Relaxed surfaces of ThRu4Ge2 (P42/mnm)

Miller indices refer to the conventional cell with roughly a = 7.7 Å, c = 4.0 Å. A slab's termination, or an adsorbate's site, needn't be the most stable one. Unless it was free, the lattice is the bulk crystal's, which may come from another functional.

A (211) slab (12 Ge, 24 Ru and 6 Th atoms), relaxed in RPBE:
42
Lattice="8.7197 0 0 -3.6225 10.502 0 0 0 22.4631" pbc="T T F"
Ge 3.542 2.928 7.816
Ru 4.714 0.686 7.959
Ge -0.861 2.632 8.12
Ru 2.533 8.666 8.387
Ru 1.269 3.933 8.494
Th 4.075 5.913 8.628
Ge 0.134 9.062 8.733
Th 1.619 0.749 8.792
Ru -1.167 5.062 8.794
Ru 0.971 6.562 8.782
Ru -1.721 7.52 9.04
Ge 4.863 8.855 9.226
Ru 6.982 0.565 9.285
Ru 5.587 2.907 9.257
Ru 4.463 0.813 10.481
Ru 3.121 3.206 10.486
Ge 6.072 5.016 10.742
Ge 1.789 5.335 10.705
Ru -0.551 6.433 11.065
Th -0.168 3.089 11.232
Th 2.38 8.34 11.232
Ru -0.904 9.13 11.152
Ru 5.665 7.551 11.311
Ru -3.408 10.248 11.398
Ge 2.311 1.163 11.722
Ge 6.594 0.844 11.758
Ru 5.262 2.972 11.977
Ru 3.92 5.366 11.982
Ru 2.796 3.271 13.206
Ru 1.401 5.614 13.178
Ge -0.102 7.826 13.237
Ru -2.238 9.16 13.423
Ru 0.83 1.117 13.67
Th 6.764 5.43 13.671
Ge 4.626 7.618 13.73
Ru 3.789 10.118 13.681
Th 4.308 0.265 13.835
Ru 7.114 2.246 13.969
Ru 2.228 8.014 14.076
Ge 0.525 3.547 14.343
Ru 3.669 5.493 14.504
Ge 4.841 3.251 14.647

A (211) slab with N added as an adsorbate (12 Ge, 1 N, 24 Ru and 6 Th atoms), relaxed in RPBE with the first 23 atoms held:
43
Lattice="8.7197 0 0 -3.6225 10.502 0 0 0 22.4631" pbc="T T F"
Ge 3.542 2.928 6.566
Ru 4.714 0.686 6.709
Ge -0.861 2.632 6.87
Ru 2.533 8.666 7.137
Ru 1.269 3.933 7.244
Th 4.075 5.913 7.378
Th 1.619 0.749 7.542
Ru -1.167 5.062 7.544
Ru 0.971 6.562 7.532
Ge 0.134 9.062 7.483
Ru -1.721 7.52 7.79
Ru 6.982 0.565 8.035
Ru 5.587 2.907 8.007
Ge 4.863 8.855 7.976
Ru 4.463 0.813 9.231
Ru 3.121 3.206 9.236
Ge 6.072 5.016 9.492
Ge 1.789 5.335 9.455
Ru -0.551 6.433 9.815
Ru -0.904 9.13 9.902
Th -0.168 3.089 9.982
Th 2.38 8.34 9.982
Ru 5.665 7.551 10.061
Ru -3.433 10.251 10.162
Ge 2.29 1.172 10.465
Ge 6.583 0.826 10.58
Ru 5.263 2.962 10.717
Ru 3.913 5.349 10.735
Ru 1.392 5.598 11.925
Ru 2.822 3.277 11.962
Ge -0.076 7.822 12
Ru -2.247 9.124 12.172
Ge 4.567 7.557 12.337
Ru 0.815 1.097 12.43
Th 6.807 5.429 12.425
Ru 3.814 10.088 12.537
Th 4.181 0.335 12.688
Ru 7.154 2.368 12.703
Ru 2.232 7.878 13.007
Ge 0.582 3.54 13.121
Ru 3.618 5.486 13.278
Ge 4.865 3.295 13.407
N 2.26 9.715 13.614

A (221) slab (32 Ge, 64 Ru and 16 Th atoms), relaxed in RPBE:
112
Lattice="11.1092 0 0 0.2641 19.0868 0 0 0 24.6523" pbc="T T F"
Th 1.044 0.564 8.001
Ge 8.539 17.444 7.95
Ge 2.757 7.899 8.052
Ge 1.644 3.567 8.701
Ru 9.224 0.618 8.777
Ru 10.948 17.119 8.78
Ge 4.222 18.646 8.766
Ru 5.15 7.483 8.852
Ge 9.667 8.922 8.874
Ru 3.618 10.14 8.857
Ge 7.249 13.287 8.897
Ru 9.045 15.179 8.94
Ru 3.294 5.62 9.044
Ru 1.061 9.541 9.021
Ru 6.852 19.026 8.96
Ru 10.263 3.008 9.065
Th 0.223 6.311 9.126
Ru 7.81 7.213 9.114
Ru 4.785 12.559 9.129
Th 5.818 16.017 9.133
Ru 2.428 16.798 9.084
Ru 7.545 2.553 9.38
Ge 8.61 4.875 9.43
Ru 6.069 5.096 9.448
Ru 2.045 12.14 9.44
Ge 3.182 14.43 9.443
Ru 0.635 14.685 9.393
Th 4.299 2.453 9.896
Ge 5.804 9.629 9.992
Th 9.928 11.934 9.96
Ge 11.22 18.984 10.56
Ru 0.959 2.258 10.804
Ru 8.172 9.242 10.845
Ru 2.696 18.725 10.828
Ru 6.67 11.857 10.872
Th 8.588 17.49 11.076
Ge 6.826 1.112 11.201
Ru 9.404 1.76 11.156
Ge 4.464 5.288 11.239
Ru 6.303 7.275 11.184
Th 3.063 8.057 11.247
Ge 1.392 10.675 11.243
Ru 4.026 11.25 11.193
Ge 10.133 14.815 11.205
Ru 0.902 16.69 11.165
Ru 1.952 4.686 11.267
Ru 10.793 8.759 11.304
Ru 7.619 14.362 11.286
Ru 5.314 18.345 11.256
Ru 10.4 4.244 11.496
Ru 8.983 6.768 11.487
Ru 4.961 13.804 11.5
Ru 3.548 16.28 11.515
Ge 0.366 6.483 12.131
Ge 5.999 16.068 12.199
Th 7.114 4.038 12.315
Th 1.68 13.583 12.338
Ge 2.795 1.553 12.454
Ge 8.428 11.138 12.521
Ru 5.246 1.341 13.137
Ru 3.833 3.817 13.152
Ru 10.92 10.853 13.165
Ru 9.503 13.377 13.156
Ru 9.111 8.862 13.348
Ge 9.77 2.806 13.447
Ru 1.175 3.259 13.367
Ge 7.402 6.946 13.409
Th 5.731 9.565 13.405
Ge 4.33 12.333 13.414
Ru 6.842 12.936 13.385
Ru 3.744 18.363 13.396
Ru 7.892 0.931 13.487
Ru 4.768 6.371 13.459
Ru 2.491 10.347 13.469
Ru 10.499 15.861 13.497
Ge 1.968 16.509 13.452
Th 0.206 0.131 13.576
Ru 2.124 5.764 13.781
Ru 0.622 8.379 13.807
Ru 7.835 15.363 13.849
Ru 6.362 17.983 13.824
Ge 8.947 17.724 14.092
Th 9.975 5.687 14.692
Ge 2.99 7.992 14.661
Th 4.495 15.168 14.756
Ge 5.612 3.191 15.21
Ru 6.749 5.481 15.213
Ru 2.725 12.525 15.204
Ge 0.184 12.746 15.223
Ru 8.159 2.937 15.26
Ru 1.249 15.068 15.273
Th 2.976 1.604 15.52
Ru 4.009 5.063 15.523
Ru 0.984 10.408 15.538
Th 8.571 11.311 15.526
Ru 6.367 0.823 15.568
Ru 7.733 8.08 15.631
Ru 5.5 12.001 15.609
Ru 9.641 14.613 15.587
Ru 10.858 2.442 15.712
Ru 2.206 17.682 15.692
Ge 1.545 4.334 15.756
Ru 5.176 7.481 15.796
Ge 10.236 8.699 15.779
Ru 3.644 10.138 15.8
Ru 8.955 0.502 15.873
Ru 10.679 17.003 15.875
Ge 4.836 18.062 15.886
Ge 7.15 14.054 15.952
Ge 6.037 9.723 16.601
Ge 0.255 0.177 16.702
Th 7.75 17.057 16.652

A (221) slab with N added as an adsorbate (32 Ge, 1 N, 64 Ru and 16 Th atoms), relaxed in RPBE with the first 67 atoms held:
113
Lattice="11.1092 0 0 0.2641 19.0868 0 0 0 24.6523" pbc="T T F"
Ge 8.539 17.444 6.7
Th 1.044 0.564 6.751
Ge 2.757 7.899 6.802
Ru 9.224 0.618 7.527
Ge 1.644 3.567 7.451
Ru 10.948 17.119 7.53
Ge 4.222 18.646 7.516
Ru 5.15 7.483 7.602
Ge 9.667 8.922 7.624
Ru 3.618 10.14 7.607
Ge 7.249 13.287 7.647
Ru 9.045 15.179 7.69
Ru 6.852 19.026 7.71
Ru 10.263 3.008 7.815
Ru 3.294 5.62 7.794
Ru 1.061 9.541 7.771
Ru 2.428 16.798 7.834
Th 0.223 6.311 7.876
Ru 7.81 7.213 7.864
Ru 4.785 12.559 7.879
Th 5.818 16.017 7.883
Ru 7.545 2.553 8.13
Ru 0.635 14.685 8.143
Ge 8.61 4.875 8.18
Ru 6.069 5.096 8.198
Ru 2.045 12.14 8.19
Ge 3.182 14.43 8.193
Th 4.299 2.453 8.646
Ge 5.804 9.629 8.742
Th 9.928 11.934 8.71
Ge 11.22 18.984 9.31
Ru 0.959 2.258 9.554
Ru 8.172 9.242 9.595
Ru 6.67 11.857 9.622
Ru 2.696 18.725 9.578
Th 8.588 17.49 9.826
Ru 9.404 1.76 9.906
Ru 6.303 7.275 9.934
Ru 4.026 11.25 9.943
Ru 0.902 16.69 9.915
Ge 6.826 1.112 9.951
Ru 1.952 4.686 10.017
Ge 4.464 5.288 9.989
Th 3.063 8.057 9.997
Ge 1.392 10.675 9.993
Ru 7.619 14.362 10.036
Ge 10.133 14.815 9.955
Ru 5.314 18.345 10.006
Ru 10.793 8.759 10.054
Ru 10.4 4.244 10.246
Ru 8.983 6.768 10.237
Ru 4.961 13.804 10.25
Ru 3.548 16.28 10.265
Ge 0.366 6.483 10.881
Ge 5.999 16.068 10.949
Th 7.114 4.038 11.065
Th 1.68 13.583 11.088
Ge 2.795 1.553 11.204
Ge 8.428 11.138 11.271
Ru 5.246 1.341 11.887
Ru 3.833 3.817 11.902
Ru 10.92 10.853 11.915
Ru 9.503 13.377 11.906
Ru 1.175 3.259 12.117
Ru 9.111 8.862 12.098
Ru 6.842 12.936 12.135
Ru 3.744 18.363 12.146
Ru 7.901 0.942 12.229
Ge 9.77 2.806 12.199
Ru 4.771 6.37 12.212
Ge 7.402 6.945 12.157
Th 5.734 9.562 12.172
Ru 2.509 10.338 12.204
Ge 4.326 12.336 12.203
Ru 10.51 15.886 12.227
Ge 1.969 16.507 12.243
Th 0.203 0.134 12.331
Ru 2.122 5.763 12.527
Ru 0.617 8.38 12.56
Ru 7.844 15.363 12.603
Ru 6.365 17.993 12.575
Ge 8.938 17.731 12.846
Th 9.975 5.686 13.435
Ge 2.977 7.968 13.436
Th 4.582 15.232 13.547
Ge 11.249 12.708 13.868
Ru 8.146 2.983 13.997
Ge 5.583 3.186 13.952
Ru 6.754 5.465 13.955
Ru 2.723 12.505 14.044
Ru 1.258 15.055 14.101
Ru 6.382 0.844 14.308
Th 2.935 1.604 14.284
Ru 4.001 5.071 14.278
Ru 0.99 10.378 14.279
Th 8.561 11.265 14.289
Ru 9.659 14.634 14.32
Ru 7.735 8.046 14.389
Ru 5.603 11.922 14.36
Ru 2.211 17.826 14.449
Ru 10.853 2.484 14.471
Ge 1.54 4.355 14.512
Ge 10.23 8.675 14.537
Ru 3.681 10.104 14.53
Ru 8.955 0.541 14.611
Ru 5.168 7.451 14.562
Ru 10.68 17.036 14.607
Ge 7.203 14.022 14.72
N 2.898 14.285 14.738
Ge 4.877 18.119 14.669
Ge 6.054 9.663 15.392
Th 7.79 17.04 15.413
Ge 0.218 0.223 15.481
